Relaxed structures from a DFT study of Ru(cyclo[C(CHCH3)CHCHCHCH])(EtCp) adsorbed on Al-terminated RuAl(100)

They can include metastable forms and reference structures, such as a clean host or a free molecule. Learned potentials proposed many of the starting structures, and made any amorphous part.

A slab (Al72C14H17Ru55), relaxed in rev-vdW-DF2 with the first 72 atoms held:
158
Lattice="12.6974 0 0 0 12.6974 0 0 0 30" pbc="T T F"
Al 0 0 6
Al 4.233 0 6
Al 8.465 0 6
Al 2.116 2.116 6
Al 6.349 2.116 6
Al 10.581 2.116 6
Al 0 4.233 6
Al 4.233 4.233 6
Al 8.465 4.233 6
Al 2.116 6.349 6
Al 6.349 6.349 6
Al 10.581 6.349 6
Al 0 8.465 6
Al 4.233 8.465 6
Al 8.465 8.465 6
Al 2.116 10.581 6
Al 6.349 10.581 6
Al 10.581 10.581 6
Ru 2.116 0 7.496
Ru 6.349 0 7.496
Ru 10.581 0 7.496
Ru 0 2.116 7.496
Ru 4.233 2.116 7.496
Ru 8.465 2.116 7.496
Ru 2.116 4.233 7.496
Ru 6.349 4.233 7.496
Ru 10.581 4.233 7.496
Ru 0 6.349 7.496
Ru 4.233 6.349 7.496
Ru 8.465 6.349 7.496
Ru 2.116 8.465 7.496
Ru 6.349 8.465 7.496
Ru 10.581 8.465 7.496
Ru 0 10.581 7.496
Ru 4.233 10.581 7.496
Ru 8.465 10.581 7.496
Al 0 0 8.993
Al 4.233 0 8.993
Al 8.465 0 8.993
Al 2.116 2.116 8.993
Al 6.349 2.116 8.993
Al 10.581 2.116 8.993
Al 0 4.233 8.993
Al 4.233 4.233 8.993
Al 8.465 4.233 8.993
Al 2.116 6.349 8.993
Al 6.349 6.349 8.993
Al 10.581 6.349 8.993
Al 0 8.465 8.993
Al 4.233 8.465 8.993
Al 8.465 8.465 8.993
Al 2.116 10.581 8.993
Al 6.349 10.581 8.993
Al 10.581 10.581 8.993
Ru 2.116 0 10.489
Ru 6.349 0 10.489
Ru 10.581 0 10.489
Ru 0 2.116 10.489
Ru 4.233 2.116 10.489
Ru 8.465 2.116 10.489
Ru 2.116 4.233 10.489
Ru 6.349 4.233 10.489
Ru 10.581 4.233 10.489
Ru 0 6.349 10.489
Ru 4.233 6.349 10.489
Ru 8.465 6.349 10.489
Ru 2.116 8.465 10.489
Ru 6.349 8.465 10.489
Ru 10.581 8.465 10.489
Ru 0 10.581 10.489
Ru 4.233 10.581 10.489
Ru 8.465 10.581 10.489
Al 6.348 6.346 11.948
Al 4.237 0 11.973
Al 8.459 0.001 11.961
Al 12.691 0.002 11.958
Al 2.116 2.121 11.957
Al 6.349 2.109 11.952
Al 10.585 2.12 11.971
Al 4.227 4.234 11.955
Al 8.474 4.239 11.955
Al 12.694 4.231 11.963
Al 10.582 6.347 11.972
Al 2.117 6.353 11.965
Al 0 8.472 11.969
Al 4.223 8.464 11.957
Al 8.474 8.458 11.952
Al 2.115 10.566 11.961
Al 6.345 10.588 11.953
Al 10.592 10.575 11.97
Ru 4.235 2.104 13.509
Ru 8.47 2.119 13.497
Ru 12.695 2.095 13.52
Ru 6.35 4.237 13.513
Ru 0.001 6.35 13.525
Ru 4.233 6.345 13.537
Ru 8.465 6.346 13.535
Ru 6.348 8.456 13.503
Ru 0.016 10.619 13.528
Ru 4.215 10.595 13.512
Ru 8.478 10.58 13.493
Ru 2.086 12.677 13.486
Ru 10.594 12.694 13.451
Ru 2.118 4.221 13.551
Ru 10.578 4.197 13.569
Ru 2.116 8.489 13.567
Ru 10.581 8.494 13.565
Ru 6.352 12.696 13.555
Al 6.351 10.573 14.735
Al 8.53 0.006 14.807
Al 2.124 2.052 14.772
Al 6.353 2.117 14.756
Al 4.239 4.206 14.773
Al 8.461 4.213 14.782
Al 12.695 4.21 14.768
Al 6.35 6.348 14.777
Al 10.585 6.346 14.773
Al 2.113 6.355 14.778
Al 4.239 8.485 14.766
Al 8.458 8.482 14.768
Al 12.695 8.495 14.775
Al 4.204 0 14.88
Al 10.565 2.015 14.933
Al 2.106 10.642 14.895
Al 10.613 10.658 14.909
Al 12.619 0.033 14.981
Ru 10.469 12.617 16.557
H 7.398 12.567 16.865
H 0.457 2.584 17.04
C 2.644 0.817 17.171
C 1.982 11.314 17.178
C 1.511 12.686 17.191
C 3.834 12.69 17.153
C 0.105 0.441 17.295
H 2.655 1.9 17.314
H 8.742 10.249 17.274
C 3.396 11.344 17.254
C 8.392 12.481 17.319
H 4.831 0.334 17.442
H 1.358 10.45 17.418
H 4.045 10.476 17.359
C 9.06 11.23 17.622
C 0.039 1.887 17.787
H 11.709 2.219 17.973
H 12.355 12.452 18.02
C 9.043 0.826 18.078
H 8.745 1.871 18.111
H 11.114 9.607 18.505
C 10.128 11.495 18.522
H 0.634 2.014 18.712
C 10.103 0.218 18.79
C 11.005 10.473 19.179
H 12.018 10.884 19.331
H 10.808 0.737 19.438
H 9.445 9.564 20.404
C 10.439 10.015 20.531
H 11.098 9.269 21
H 10.336 10.864 21.223

A slab (Al72C14H17Ru55), relaxed in rev-vdW-DF2 with the first 72 atoms held:
158
Lattice="12.6974 0 0 0 12.6974 0 0 0 30" pbc="T T F"
Al 0 0 6
Al 4.233 0 6
Al 8.465 0 6
Al 2.116 2.116 6
Al 6.349 2.116 6
Al 10.581 2.116 6
Al 0 4.233 6
Al 4.233 4.233 6
Al 8.465 4.233 6
Al 2.116 6.349 6
Al 6.349 6.349 6
Al 10.581 6.349 6
Al 0 8.465 6
Al 4.233 8.465 6
Al 8.465 8.465 6
Al 2.116 10.581 6
Al 6.349 10.581 6
Al 10.581 10.581 6
Ru 2.116 0 7.496
Ru 6.349 0 7.496
Ru 10.581 0 7.496
Ru 0 2.116 7.496
Ru 4.233 2.116 7.496
Ru 8.465 2.116 7.496
Ru 2.116 4.233 7.496
Ru 6.349 4.233 7.496
Ru 10.581 4.233 7.496
Ru 0 6.349 7.496
Ru 4.233 6.349 7.496
Ru 8.465 6.349 7.496
Ru 2.116 8.465 7.496
Ru 6.349 8.465 7.496
Ru 10.581 8.465 7.496
Ru 0 10.581 7.496
Ru 4.233 10.581 7.496
Ru 8.465 10.581 7.496
Al 0 0 8.993
Al 4.233 0 8.993
Al 8.465 0 8.993
Al 2.116 2.116 8.993
Al 6.349 2.116 8.993
Al 10.581 2.116 8.993
Al 0 4.233 8.993
Al 4.233 4.233 8.993
Al 8.465 4.233 8.993
Al 2.116 6.349 8.993
Al 6.349 6.349 8.993
Al 10.581 6.349 8.993
Al 0 8.465 8.993
Al 4.233 8.465 8.993
Al 8.465 8.465 8.993
Al 2.116 10.581 8.993
Al 6.349 10.581 8.993
Al 10.581 10.581 8.993
Ru 2.116 0 10.489
Ru 6.349 0 10.489
Ru 10.581 0 10.489
Ru 0 2.116 10.489
Ru 4.233 2.116 10.489
Ru 8.465 2.116 10.489
Ru 2.116 4.233 10.489
Ru 6.349 4.233 10.489
Ru 10.581 4.233 10.489
Ru 0 6.349 10.489
Ru 4.233 6.349 10.489
Ru 8.465 6.349 10.489
Ru 2.116 8.465 10.489
Ru 6.349 8.465 10.489
Ru 10.581 8.465 10.489
Ru 0 10.581 10.489
Ru 4.233 10.581 10.489
Ru 8.465 10.581 10.489
Al -0.001 4.226 11.946
Al 12.688 0.012 11.957
Al 2.12 2.112 11.951
Al 6.346 2.112 11.951
Al 10.578 2.11 11.96
Al 4.23 4.233 11.951
Al 8.467 4.237 11.953
Al 2.128 6.358 11.957
Al 6.347 6.358 11.958
Al 10.576 6.352 11.957
Al 0.009 8.462 11.967
Al 4.236 8.472 11.982
Al 8.461 8.472 11.973
Al 2.133 10.564 11.968
Al 6.342 10.574 11.977
Al 10.572 10.587 11.964
Al 4.232 12.689 11.96
Al 8.466 12.693 11.96
Ru 6.342 -0.001 13.538
Ru 0.002 2.112 13.5
Ru 4.231 2.114 13.53
Ru 8.46 2.116 13.515
Ru 2.121 4.229 13.53
Ru 6.342 4.231 13.519
Ru 10.579 4.253 13.539
Ru 0.004 6.338 13.473
Ru 4.238 6.349 13.529
Ru 8.468 6.367 13.513
Ru 10.588 8.49 13.458
Ru 0.002 10.591 13.457
Ru 8.486 10.577 13.533
Ru 2.088 12.667 13.505
Ru 2.084 8.484 13.58
Ru 6.387 8.464 13.578
Ru 4.203 10.581 13.57
Ru 10.603 12.659 13.555
Al 10.587 2.108 14.745
Al 2.104 2.083 14.754
Al 6.35 2.116 14.778
Al 4.231 4.232 14.779
Al 8.458 4.248 14.753
Al 12.695 4.225 14.753
Al 6.369 6.343 14.783
Al 2.102 6.359 14.764
Al 10.602 6.42 14.813
Al 4.229 8.464 14.787
Al 6.359 10.582 14.783
Al 4.194 12.696 14.773
Al 8.48 12.688 14.76
Al 0.011 0.02 14.889
Al 12.627 8.437 14.888
Al 8.581 8.489 14.938
Al 2.026 10.595 14.936
Al 10.64 10.53 14.969
Ru 10.637 8.314 16.57
H 10.174 5.303 16.93
H 0.447 5.862 17.063
C 11.195 10.76 17.058
C 12.558 11.361 17.082
H 9.98 12.604 17.113
C 0.149 0.06 17.186
C 1.13 10.682 17.16
H 1.217 9.604 17.327
H 12.095 0.832 17.358
C 10.275 6.295 17.383
C 1.546 0.219 17.499
H 8.115 6.959 17.535
C 2.133 11.658 17.503
H 2.044 1.168 17.701
H 11.304 9.905 17.75
H 9.134 11.144 17.667
H 3.181 11.433 17.703
C 10.107 11.659 17.67
C 9.16 7.134 17.781
C 11.476 6.768 18.045
C 0.097 6.064 18.094
H 12.015 4.043 18.385
H 0.846 6.732 18.55
C 9.68 8.159 18.609
H 10.355 11.931 18.713
C 11.098 7.928 18.769
H 1.015 4.245 18.876
C 0.03 4.736 18.861
H 9.11 8.963 19.069
H 11.776 8.532 19.371
H 12.402 4.889 19.901

A slab (Al72C14H17Ru55), relaxed in rev-vdW-DF2 with the first 72 atoms held:
158
Lattice="12.6974 0 0 0 12.6974 0 0 0 30" pbc="T T F"
Al 0 0 6
Al 4.233 0 6
Al 8.465 0 6
Al 2.116 2.116 6
Al 6.349 2.116 6
Al 10.581 2.116 6
Al 0 4.233 6
Al 4.233 4.233 6
Al 8.465 4.233 6
Al 2.116 6.349 6
Al 6.349 6.349 6
Al 10.581 6.349 6
Al 0 8.465 6
Al 4.233 8.465 6
Al 8.465 8.465 6
Al 2.116 10.581 6
Al 6.349 10.581 6
Al 10.581 10.581 6
Ru 2.116 0 7.496
Ru 6.349 0 7.496
Ru 10.581 0 7.496
Ru 0 2.116 7.496
Ru 4.233 2.116 7.496
Ru 8.465 2.116 7.496
Ru 2.116 4.233 7.496
Ru 6.349 4.233 7.496
Ru 10.581 4.233 7.496
Ru 0 6.349 7.496
Ru 4.233 6.349 7.496
Ru 8.465 6.349 7.496
Ru 2.116 8.465 7.496
Ru 6.349 8.465 7.496
Ru 10.581 8.465 7.496
Ru 0 10.581 7.496
Ru 4.233 10.581 7.496
Ru 8.465 10.581 7.496
Al 0 0 8.993
Al 4.233 0 8.993
Al 8.465 0 8.993
Al 2.116 2.116 8.993
Al 6.349 2.116 8.993
Al 10.581 2.116 8.993
Al 0 4.233 8.993
Al 4.233 4.233 8.993
Al 8.465 4.233 8.993
Al 2.116 6.349 8.993
Al 6.349 6.349 8.993
Al 10.581 6.349 8.993
Al 0 8.465 8.993
Al 4.233 8.465 8.993
Al 8.465 8.465 8.993
Al 2.116 10.581 8.993
Al 6.349 10.581 8.993
Al 10.581 10.581 8.993
Ru 2.116 0 10.489
Ru 6.349 0 10.489
Ru 10.581 0 10.489
Ru 0 2.116 10.489
Ru 4.233 2.116 10.489
Ru 8.465 2.116 10.489
Ru 2.116 4.233 10.489
Ru 6.349 4.233 10.489
Ru 10.581 4.233 10.489
Ru 0 6.349 10.489
Ru 4.233 6.349 10.489
Ru 8.465 6.349 10.489
Ru 2.116 8.465 10.489
Ru 6.349 8.465 10.489
Ru 10.581 8.465 10.489
Ru 0 10.581 10.489
Ru 4.233 10.581 10.489
Ru 8.465 10.581 10.489
Al 6.35 6.346 11.949
Al 8.466 8.465 11.948
Al 4.239 0.013 11.972
Al 8.455 0.007 11.962
Al 2.129 2.111 11.971
Al 6.346 2.112 11.977
Al 10.567 2.117 11.964
Al -0.001 4.245 11.953
Al 4.239 4.218 11.959
Al 8.464 4.226 11.958
Al 10.584 6.345 11.955
Al 2.113 6.355 11.956
Al 0.003 8.474 11.97
Al 4.23 8.469 11.952
Al 2.108 10.572 11.967
Al 6.346 10.585 11.953
Al 10.59 10.576 11.956
Al 0.004 12.689 11.962
Ru 12.69 2.121 13.417
Ru 10.586 0 13.497
Ru 2.117 4.227 13.5
Ru 6.351 4.231 13.527
Ru 10.586 4.219 13.515
Ru -0.001 6.33 13.543
Ru 4.239 6.344 13.518
Ru 8.461 6.35 13.523
Ru 2.119 8.485 13.534
Ru 6.351 8.462 13.524
Ru 10.58 8.462 13.516
Ru 4.216 10.604 13.51
Ru 8.464 10.579 13.522
Ru 2.123 12.676 13.504
Ru 6.33 12.695 13.543
Ru 4.197 2.093 13.587
Ru 8.496 2.116 13.569
Ru 0.021 10.624 13.574
Al 4.231 8.477 14.748
Al 6.345 2.113 14.778
Al 0.017 4.152 14.83
Al 4.22 4.22 14.77
Al 8.482 4.235 14.778
Al 6.346 6.344 14.777
Al 10.579 6.332 14.763
Al 2.12 6.351 14.752
Al 0.001 8.473 14.765
Al 8.47 8.466 14.774
Al 6.334 10.58 14.752
Al 10.585 10.59 14.758
Al 8.469 12.694 14.772
Al 12.696 0.142 14.874
Al 2.016 2.098 14.898
Al 10.665 2.088 14.933
Al 2.141 10.597 14.931
Al 4.205 12.681 14.936
H 12.684 11.779 16.377
Ru 12.671 2.143 16.559
H 12.662 5.268 16.917
H 2.836 4.307 17.106
C 0.344 12.622 17.062
C 2.263 10.874 17.217
C 1.79 12.245 17.242
C 2.922 0.363 17.321
H 2.91 1.451 17.347
C 12.617 4.256 17.336
H 10.389 3.903 17.436
H 1.641 10 17.425
H 4.328 10.022 17.431
C 3.681 10.895 17.352
C 4.103 12.24 17.352
H 5.115 12.587 17.567
C 11.391 3.583 17.711
C 1.025 3.607 18.015
C 2.423 4.132 18.12
H 11.11 12.336 18.058
C 12.18 12.183 18.269
H 1.904 6.234 18.415
H 12.336 11.108 18.475
C 11.733 2.5 18.559
H 3.063 3.372 18.598
C 0.472 2.506 18.721
C 2.497 5.447 18.907
H 11.034 1.816 19.027
H 3.536 5.802 18.975
H 12.437 0.022 19.191
H 1.051 1.807 19.321
H 2.106 5.323 19.928

A slab (Al72C14H17Ru55), relaxed in rev-vdW-DF2 with the first 72 atoms held:
158
Lattice="12.6974 0 0 0 12.6974 0 0 0 30" pbc="T T F"
Al 0 0 6
Al 4.233 0 6
Al 8.465 0 6
Al 2.116 2.116 6
Al 6.349 2.116 6
Al 10.581 2.116 6
Al 0 4.233 6
Al 4.233 4.233 6
Al 8.465 4.233 6
Al 2.116 6.349 6
Al 6.349 6.349 6
Al 10.581 6.349 6
Al 0 8.465 6
Al 4.233 8.465 6
Al 8.465 8.465 6
Al 2.116 10.581 6
Al 6.349 10.581 6
Al 10.581 10.581 6
Ru 2.116 0 7.496
Ru 6.349 0 7.496
Ru 10.581 0 7.496
Ru 0 2.116 7.496
Ru 4.233 2.116 7.496
Ru 8.465 2.116 7.496
Ru 2.116 4.233 7.496
Ru 6.349 4.233 7.496
Ru 10.581 4.233 7.496
Ru 0 6.349 7.496
Ru 4.233 6.349 7.496
Ru 8.465 6.349 7.496
Ru 2.116 8.465 7.496
Ru 6.349 8.465 7.496
Ru 10.581 8.465 7.496
Ru 0 10.581 7.496
Ru 4.233 10.581 7.496
Ru 8.465 10.581 7.496
Al 0 0 8.993
Al 4.233 0 8.993
Al 8.465 0 8.993
Al 2.116 2.116 8.993
Al 6.349 2.116 8.993
Al 10.581 2.116 8.993
Al 0 4.233 8.993
Al 4.233 4.233 8.993
Al 8.465 4.233 8.993
Al 2.116 6.349 8.993
Al 6.349 6.349 8.993
Al 10.581 6.349 8.993
Al 0 8.465 8.993
Al 4.233 8.465 8.993
Al 8.465 8.465 8.993
Al 2.116 10.581 8.993
Al 6.349 10.581 8.993
Al 10.581 10.581 8.993
Ru 2.116 0 10.489
Ru 6.349 0 10.489
Ru 10.581 0 10.489
Ru 0 2.116 10.489
Ru 4.233 2.116 10.489
Ru 8.465 2.116 10.489
Ru 2.116 4.233 10.489
Ru 6.349 4.233 10.489
Ru 10.581 4.233 10.489
Ru 0 6.349 10.489
Ru 4.233 6.349 10.489
Ru 8.465 6.349 10.489
Ru 2.116 8.465 10.489
Ru 6.349 8.465 10.489
Ru 10.581 8.465 10.489
Ru 0 10.581 10.489
Ru 4.233 10.581 10.489
Ru 8.465 10.581 10.489
Al 10.579 10.581 11.948
Al 8.471 0.009 11.954
Al 12.691 0.009 11.953
Al 2.11 2.127 11.971
Al 6.351 2.118 11.97
Al 10.58 2.117 11.972
Al 0.008 4.232 11.969
Al 4.235 4.225 11.958
Al 8.465 4.229 11.962
Al 2.1 6.347 11.961
Al 6.354 6.349 11.956
Al 10.586 6.349 11.965
Al 0 8.456 11.957
Al 4.232 8.471 11.974
Al 8.466 8.459 11.955
Al 2.124 10.578 11.955
Al 6.341 10.581 11.952
Al 4.233 12.691 11.962
Ru 2.118 0.014 13.496
Ru 6.351 0.003 13.496
Ru 10.579 -0.001 13.534
Ru 4.227 2.129 13.453
Ru 2.156 4.247 13.527
Ru 6.33 4.227 13.516
Ru 10.584 4.233 13.524
Ru 4.213 6.318 13.482
Ru 2.131 8.447 13.514
Ru 6.336 8.467 13.508
Ru 10.579 8.465 13.537
Ru 8.47 10.582 13.513
Ru 12.689 10.58 13.504
Ru 0.032 2.116 13.566
Ru 8.429 2.112 13.569
Ru 0.025 6.349 13.567
Ru 8.454 6.35 13.55
Ru 4.231 10.585 13.559
Al 2.109 10.584 14.738
Al 4.243 0.069 14.815
Al 10.58 2.12 14.772
Al 0.032 4.23 14.774
Al 8.444 4.229 14.764
Al 10.587 6.345 14.778
Al 6.284 6.357 14.768
Al 0.021 8.472 14.767
Al 8.439 8.47 14.773
Al 6.351 10.584 14.757
Al 10.581 10.582 14.777
Al 0.016 12.69 14.767
Al 8.445 12.692 14.782
Al 6.244 2.093 14.93
Al 2.197 2.153 14.921
Al 2.18 6.337 14.893
Al 4.234 8.433 14.884
Al 4.271 4.155 14.98
Ru 4.145 1.998 16.573
H 4.203 11.638 16.845
H 6.839 4.73 16.962
H 1.829 0.219 17.176
C 4.713 4.314 17.244
C 4.242 5.716 17.184
C 2.866 6.177 17.18
C 5.061 6.857 17.168
C 4.227 8.041 17.157
H 6.144 6.877 17.312
C 2.885 7.591 17.26
C 4.067 12.623 17.307
H 2.007 5.542 17.41
H 2.012 8.232 17.372
H 4.559 9.038 17.455
C 2.786 0.55 17.575
C 6.17 4.259 17.703
H 6.526 3.229 17.826
H 4.046 3.83 17.968
C 5.047 0.572 18.147
H 6.094 0.286 18.236
C 2.994 1.564 18.546
H 6.308 4.812 18.651
C 4.383 1.556 18.924
H 2.222 2.205 18.965
H 5.996 2.658 19.815
H 3.999 4.25 19.964
C 4.994 2.295 20.084
C 4.158 3.429 20.678
H 5.161 1.537 20.871
H 3.172 3.069 21.006
H 4.664 3.851 21.558
